Relaxed crystal structures

Nb5S8 (P63/mmc), relaxed in r2SCAN:
{"group": "P6_3/mmc", "cell": {"a": 6.684, "c": 12.657}, "sites": [["Nb", "2a", 0, 0, 0], ["Nb", "2b", 0, 0, 0.25], ["Nb", "6h", 0.4949, -0.0102, 0.25], ["S", "4f", "1/3", "2/3", 0.1247], ["S", "12k", 0.8331, 0.6662, 0.126]]}

YNb4S8 (P63/mmc), relaxed in r2SCAN:
{"group": "P6_3/mmc", "cell": {"a": 6.727, "c": 13.725}, "sites": [["Y", "2a", 0, 0, 0], ["Nb", "2b", 0, 0, 0.25], ["Nb", "6h", 0.494, -0.012, 0.25], ["S", "4f", "1/3", "2/3", 0.1344], ["S", "12k", 0.8315, 0.663, 0.1369]]}

Ac7Rh5 (C2/m), relaxed in r2SCAN:
{"group": "C2/m", "cell": {"a": 14.091, "b": 4.217, "c": 12.923, "beta": 105.69}, "sites": [["Ac", "2a", 0, 0, 0], ["Ac", "4i", 0.1554, 0, 0.553], ["Ac", "4i", 0.2382, 0, 0.8602], ["Ac", "4i", 0.4591, 0, 0.7144], ["Rh", "2d", 0, 0.5, 0.5], ["Rh", "4i", 0.194, 0, 0.3133], ["Rh", "4i", 0.3868, 0, 0.0745]]}

Ac7Rh5 (Cmcm), relaxed in r2SCAN:
{"group": "Cmcm", "cell": {"a": 4.086, "b": 11.956, "c": 29.786}, "sites": [["Ac", "4c", 0, 0.8699, 0.25], ["Ac", "8f", 0, 0.6016, 0.3198], ["Ac", "8f", 0, 0.8684, 0.3932], ["Ac", "8f", 0, 0.135, 0.4657], ["Rh", "4c", 0, 0.1457, 0.25], ["Rh", "8f", 0, 0.3236, 0.3232], ["Rh", "8f", 0, 0.4086, 0.466]]}

Ac (Fm-3m), relaxed in r2SCAN:
{"group": "Fm-3m", "cell": {"a": 5.698}, "sites": [["Ac", "4a", 0, 0, 0]]}

Ti5Al2 (C2/m), relaxed in r2SCAN:
{"group": "C2/m", "cell": {"a": 9.408, "b": 3.876, "c": 6.457, "beta": 96.61}, "sites": [["Ti", "2a", 0, 0, 0], ["Ti", "4i", 0.1445, 0, 0.4264], ["Ti", "4i", 0.2819, 0, 0.8568], ["Al", "4i", 0.4284, 0, 0.2874]]}

Ta4Cu3 (P6/mmm), relaxed in r2SCAN:
{"group": "P6/mmm", "cell": {"a": 4.926, "c": 5.043}, "sites": [["Ta", "2c", "1/3", "2/3", 0], ["Ta", "2e", 0, 0, 0.2425], ["Cu", "3g", 0.5, 0, 0.5]]}

Pd7Au5 (P-4m2), relaxed in r2SCAN:
{"group": "P-4m2", "cell": {"a": 3.99, "c": 12.031}, "sites": [["Au", "1a", 0, 0, 0], ["Pd", "1b", 0.5, 0.5, 0], ["Au", "2g", 0, 0.5, 0.1685], ["Pd", "2g", 0, 0.5, 0.8312], ["Pd", "2e", 0, 0, 0.3366], ["Au", "2f", 0.5, 0.5, 0.3367], ["Pd", "2g", 0, 0.5, 0.5001]]}
